Relaxed structures from a DFT study of cyclo[CH2CH2CH2CH2CHCH] adsorbed on Ru(0001)

They can include metastable forms and reference structures, such as a clean host or a free molecule. Learned potentials proposed many of the starting structures, and made any amorphous part.

A slab (C6H10Ru64), relaxed in rev-vdW-DF2 with the first 32 atoms held:
80
Lattice="10.8425 0 0 -5.4212 9.3898 0 0 0 25" pbc="T T F"
Ru 0 1.565 6
Ru 2.711 1.565 6
Ru 5.421 1.565 6
Ru 8.132 1.565 6
Ru -1.355 3.912 6
Ru 1.355 3.912 6
Ru 4.066 3.912 6
Ru 6.777 3.912 6
Ru -2.711 6.26 6
Ru 0 6.26 6
Ru 2.711 6.26 6
Ru 5.421 6.26 6
Ru -4.066 8.607 6
Ru -1.355 8.607 6
Ru 1.355 8.607 6
Ru 4.066 8.607 6
Ru 1.355 0.783 8.138
Ru 4.066 0.783 8.138
Ru 6.777 0.783 8.138
Ru 9.487 0.783 8.138
Ru 0 3.13 8.138
Ru 2.711 3.13 8.138
Ru 5.421 3.13 8.138
Ru 8.132 3.13 8.138
Ru -1.355 5.477 8.138
Ru 1.355 5.477 8.138
Ru 4.066 5.477 8.138
Ru 6.777 5.477 8.138
Ru -2.711 7.825 8.138
Ru 0 7.825 8.138
Ru 2.711 7.825 8.138
Ru 5.421 7.825 8.138
Ru 0.011 6.254 10.241
Ru 0.009 1.567 10.271
Ru 2.722 1.564 10.278
Ru 5.428 1.562 10.262
Ru 8.138 1.563 10.276
Ru -1.349 3.903 10.268
Ru 1.367 3.911 10.281
Ru 4.075 3.909 10.267
Ru 6.784 3.911 10.262
Ru -2.709 6.261 10.266
Ru 2.712 6.255 10.27
Ru 5.432 6.255 10.27
Ru -4.061 8.605 10.273
Ru -1.34 8.603 10.271
Ru 1.345 8.597 10.276
Ru 4.077 8.604 10.269
Ru 1.36 0.788 12.33
Ru 4.064 0.803 12.328
Ru 6.795 0.797 12.323
Ru 9.492 0.785 12.329
Ru 0.01 3.1 12.327
Ru 2.719 3.13 12.335
Ru 5.428 3.135 12.335
Ru 8.125 3.114 12.324
Ru -1.36 5.452 12.343
Ru 4.08 5.478 12.328
Ru 6.756 5.474 12.324
Ru -2.733 7.849 12.33
Ru 5.428 7.818 12.332
Ru 2.762 7.852 12.313
Ru 1.372 5.474 12.358
Ru 0.018 7.834 12.446
H -1.763 5.434 14.166
C 0.231 6.589 14.319
H 1.222 6.046 14.366
H -2.571 7.924 14.606
C 0.334 7.999 14.603
H 1.352 8.382 14.752
C -0.909 5.758 14.883
H 4.508 0.329 15.028
H -0.516 4.794 15.239
C -0.716 8.709 15.437
C -2.008 7.919 15.577
C -1.714 6.48 15.974
H -2.641 5.921 16.176
H -2.684 8.405 16.296
H -0.291 8.874 16.447
H -1.118 6.472 16.905

A slab (C6H10Ru64), relaxed in rev-vdW-DF2 with the first 32 atoms held:
80
Lattice="10.8425 0 0 -5.4212 9.3898 0 0 0 25" pbc="T T F"
Ru 0 1.565 6
Ru 2.711 1.565 6
Ru 5.421 1.565 6
Ru 8.132 1.565 6
Ru -1.355 3.912 6
Ru 1.355 3.912 6
Ru 4.066 3.912 6
Ru 6.777 3.912 6
Ru -2.711 6.26 6
Ru 0 6.26 6
Ru 2.711 6.26 6
Ru 5.421 6.26 6
Ru -4.066 8.607 6
Ru -1.355 8.607 6
Ru 1.355 8.607 6
Ru 4.066 8.607 6
Ru 1.355 0.783 8.138
Ru 4.066 0.783 8.138
Ru 6.777 0.783 8.138
Ru 9.487 0.783 8.138
Ru 0 3.13 8.138
Ru 2.711 3.13 8.138
Ru 5.421 3.13 8.138
Ru 8.132 3.13 8.138
Ru -1.355 5.477 8.138
Ru 1.355 5.477 8.138
Ru 4.066 5.477 8.138
Ru 6.777 5.477 8.138
Ru -2.711 7.825 8.138
Ru 0 7.825 8.138
Ru 2.711 7.825 8.138
Ru 5.421 7.825 8.138
Ru 0.006 1.559 10.266
Ru 2.722 1.562 10.26
Ru 5.43 1.571 10.268
Ru 8.136 1.566 10.27
Ru -1.347 3.909 10.268
Ru 1.362 3.904 10.271
Ru 4.08 3.908 10.265
Ru 6.785 3.904 10.262
Ru -2.696 6.259 10.274
Ru 0.006 6.251 10.275
Ru 2.714 6.261 10.278
Ru 5.421 6.261 10.262
Ru -4.061 8.599 10.261
Ru -1.351 8.606 10.277
Ru 1.367 8.605 10.276
Ru 4.076 8.6 10.272
Ru 1.356 0.775 12.328
Ru 4.068 0.76 12.321
Ru 6.782 0.763 12.327
Ru 9.495 0.777 12.33
Ru 0 3.125 12.332
Ru 2.666 3.112 12.316
Ru 8.166 3.101 12.333
Ru -1.323 5.48 12.327
Ru 1.352 5.471 12.329
Ru 6.802 5.491 12.347
Ru -2.697 7.846 12.327
Ru 0.001 7.823 12.333
Ru 2.717 7.831 12.334
Ru 5.421 7.855 12.325
Ru 5.412 3.138 12.434
Ru 4.049 5.469 12.355
H 7.238 5.562 14.157
C 5.208 4.458 14.293
H 4.224 5.021 14.347
C 5.067 3.051 14.588
H 7.962 3.052 14.639
H 4.035 2.702 14.725
C 6.359 5.266 14.863
H 6.25 1.305 15.082
H 5.986 6.246 15.197
C 6.078 2.33 15.46
C 7.391 3.087 15.603
C 7.129 4.539 15.976
H -2.775 5.077 16.185
H 8.044 2.594 16.34
H 5.63 2.208 16.467
H 6.519 4.576 16.898

A slab (C6H10Ru64), relaxed in rev-vdW-DF2 with the first 32 atoms held:
80
Lattice="10.8425 0 0 -5.4212 9.3898 0 0 0 25" pbc="T T F"
Ru 0 1.565 6
Ru 2.711 1.565 6
Ru 5.421 1.565 6
Ru 8.132 1.565 6
Ru -1.355 3.912 6
Ru 1.355 3.912 6
Ru 4.066 3.912 6
Ru 6.777 3.912 6
Ru -2.711 6.26 6
Ru 0 6.26 6
Ru 2.711 6.26 6
Ru 5.421 6.26 6
Ru -4.066 8.607 6
Ru -1.355 8.607 6
Ru 1.355 8.607 6
Ru 4.066 8.607 6
Ru 1.355 0.783 8.138
Ru 4.066 0.783 8.138
Ru 6.777 0.783 8.138
Ru 9.487 0.783 8.138
Ru 0 3.13 8.138
Ru 2.711 3.13 8.138
Ru 5.421 3.13 8.138
Ru 8.132 3.13 8.138
Ru -1.355 5.477 8.138
Ru 1.355 5.477 8.138
Ru 4.066 5.477 8.138
Ru 6.777 5.477 8.138
Ru -2.711 7.825 8.138
Ru 0 7.825 8.138
Ru 2.711 7.825 8.138
Ru 5.421 7.825 8.138
Ru 5.429 6.256 10.245
Ru 0.009 1.56 10.264
Ru 2.717 1.563 10.271
Ru 5.426 1.557 10.27
Ru 8.142 1.56 10.272
Ru -1.348 3.91 10.262
Ru 1.366 3.907 10.265
Ru 4.073 3.914 10.273
Ru 6.787 3.922 10.265
Ru -2.708 6.255 10.271
Ru 0.008 6.251 10.28
Ru 2.712 6.253 10.275
Ru -4.054 8.605 10.268
Ru -1.351 8.601 10.272
Ru 1.367 8.602 10.273
Ru 4.068 8.606 10.269
Ru 1.367 0.805 12.325
Ru 4.063 0.772 12.331
Ru 6.785 0.778 12.328
Ru 9.488 0.792 12.323
Ru 0.006 3.124 12.332
Ru 2.706 3.119 12.331
Ru 5.435 3.074 12.317
Ru 8.144 3.109 12.318
Ru -1.333 5.476 12.331
Ru 1.357 5.471 12.334
Ru -2.68 7.837 12.329
Ru 0.007 7.82 12.333
Ru 2.689 7.831 12.327
Ru 5.418 7.852 12.341
Ru 6.781 5.448 12.438
Ru 4.06 5.482 12.361
C 5.584 5.853 14.246
H 4.518 5.425 14.277
H 5.368 8.11 14.302
C 6.565 4.83 14.531
H 6.154 3.809 14.616
H -3.093 7.733 14.807
H -2.178 5.324 14.867
C 5.649 7.203 14.938
C 7.751 5.101 15.453
C -3.845 7.491 15.592
H 4.838 7.234 15.692
H 7.979 4.185 16.022
H -3.929 8.392 16.22
C -3.359 6.283 16.389
H -2.441 6.534 16.942
H 6.72 6.004 17.139

A slab (C6H10Ru64), relaxed in rev-vdW-DF2 with the first 32 atoms held:
80
Lattice="10.8425 0 0 -5.4212 9.3898 0 0 0 25" pbc="T T F"
Ru 0 1.565 6
Ru 2.711 1.565 6
Ru 5.421 1.565 6
Ru 8.132 1.565 6
Ru -1.355 3.912 6
Ru 1.355 3.912 6
Ru 4.066 3.912 6
Ru 6.777 3.912 6
Ru -2.711 6.26 6
Ru 0 6.26 6
Ru 2.711 6.26 6
Ru 5.421 6.26 6
Ru -4.066 8.607 6
Ru -1.355 8.607 6
Ru 1.355 8.607 6
Ru 4.066 8.607 6
Ru 1.355 0.783 8.138
Ru 4.066 0.783 8.138
Ru 6.777 0.783 8.138
Ru 9.487 0.783 8.138
Ru 0 3.13 8.138
Ru 2.711 3.13 8.138
Ru 5.421 3.13 8.138
Ru 8.132 3.13 8.138
Ru -1.355 5.477 8.138
Ru 1.355 5.477 8.138
Ru 4.066 5.477 8.138
Ru 6.777 5.477 8.138
Ru -2.711 7.825 8.138
Ru 0 7.825 8.138
Ru 2.711 7.825 8.138
Ru 5.421 7.825 8.138
Ru 0.01 1.554 10.257
Ru 2.709 1.554 10.272
Ru 5.435 1.561 10.272
Ru 8.14 1.557 10.274
Ru -1.348 3.909 10.279
Ru 1.358 3.912 10.262
Ru 4.077 3.914 10.271
Ru 6.778 3.905 10.273
Ru -2.703 6.252 10.278
Ru 0.01 6.256 10.269
Ru 2.719 6.255 10.264
Ru 5.426 6.258 10.272
Ru -4.065 8.607 10.254
Ru -1.348 8.598 10.263
Ru 1.362 8.604 10.264
Ru 4.081 8.606 10.264
Ru 6.803 0.778 12.329
Ru 9.483 0.771 12.328
Ru -0.027 3.135 12.321
Ru 5.444 3.141 12.33
Ru 8.127 3.127 12.332
Ru -1.349 5.476 12.331
Ru 1.355 5.499 12.325
Ru 4.079 5.497 12.33
Ru 6.777 5.466 12.331
Ru -2.718 7.79 12.318
Ru 0.019 7.808 12.323
Ru 2.712 7.824 12.332
Ru 5.413 7.82 12.327
Ru 4.087 0.754 12.358
Ru 2.706 3.158 12.352
Ru 1.432 0.825 12.455
H 3.828 0.921 14.245
H 2.629 2.869 14.235
C 2.687 0.703 14.269
C 1.927 1.942 14.269
H -3.49 8.102 14.763
H 0.012 2.799 14.874
H 10.594 0.334 15.121
C 0.839 2.199 15.303
C -3.021 8.969 15.27
H -2.064 8.597 15.671
C 0.314 0.893 15.895
H 1.273 2.819 16.112
C 1.477 0.041 16.409
H -0.394 1.117 16.708
H -4.317 8.548 16.95
H 2.062 0.636 17.133

A slab (C6H10Ru64), relaxed in rev-vdW-DF2 with the first 32 atoms held:
80
Lattice="10.8425 0 0 -5.4212 9.3898 0 0 0 25" pbc="T T F"
Ru 0 1.565 6
Ru 2.711 1.565 6
Ru 5.421 1.565 6
Ru 8.132 1.565 6
Ru -1.355 3.912 6
Ru 1.355 3.912 6
Ru 4.066 3.912 6
Ru 6.777 3.912 6
Ru -2.711 6.26 6
Ru 0 6.26 6
Ru 2.711 6.26 6
Ru 5.421 6.26 6
Ru -4.066 8.607 6
Ru -1.355 8.607 6
Ru 1.355 8.607 6
Ru 4.066 8.607 6
Ru 1.355 0.783 8.138
Ru 4.066 0.783 8.138
Ru 6.777 0.783 8.138
Ru 9.487 0.783 8.138
Ru 0 3.13 8.138
Ru 2.711 3.13 8.138
Ru 5.421 3.13 8.138
Ru 8.132 3.13 8.138
Ru -1.355 5.477 8.138
Ru 1.355 5.477 8.138
Ru 4.066 5.477 8.138
Ru 6.777 5.477 8.138
Ru -2.711 7.825 8.138
Ru 0 7.825 8.138
Ru 2.711 7.825 8.138
Ru 5.421 7.825 8.138
Ru 0.007 1.56 10.264
Ru 2.715 1.562 10.269
Ru 5.428 1.559 10.277
Ru 8.141 1.561 10.272
Ru -1.355 3.912 10.265
Ru 1.363 3.909 10.263
Ru 4.072 3.903 10.264
Ru 6.786 3.913 10.253
Ru -2.708 6.25 10.257
Ru 5.438 6.248 10.273
Ru 0.007 6.253 10.274
Ru 2.709 6.255 10.269
Ru -4.055 8.607 10.264
Ru -1.348 8.603 10.277
Ru 1.367 8.601 10.274
Ru 4.07 8.61 10.271
Ru 1.363 0.804 12.325
Ru 4.067 0.78 12.33
Ru 6.785 0.77 12.331
Ru 9.48 0.803 12.331
Ru 0 3.129 12.332
Ru 2.696 3.113 12.325
Ru 5.429 3.096 12.32
Ru 8.147 3.125 12.324
Ru -1.346 5.467 12.326
Ru 1.336 5.473 12.33
Ru -2.676 7.835 12.319
Ru 0.013 7.823 12.332
Ru 2.695 7.834 12.328
Ru 4.05 5.448 12.359
Ru 5.437 7.851 12.352
Ru 6.712 5.516 12.458
H 4.296 5.621 14.239
H 5.51 7.559 14.235
C 5.437 5.394 14.262
C 6.205 6.628 14.271
H 6.181 3.395 14.751
H -2.722 7.472 14.891
H -2.475 5.005 15.126
C 5.713 4.263 15.259
C -3.554 6.874 15.312
H 4.752 3.895 15.654
C -3.038 5.562 15.9
H -3.989 7.492 16.122
C 6.635 4.713 16.404
H -2.334 5.778 16.718
H 7 3.825 16.942
H 6.05 5.308 17.13
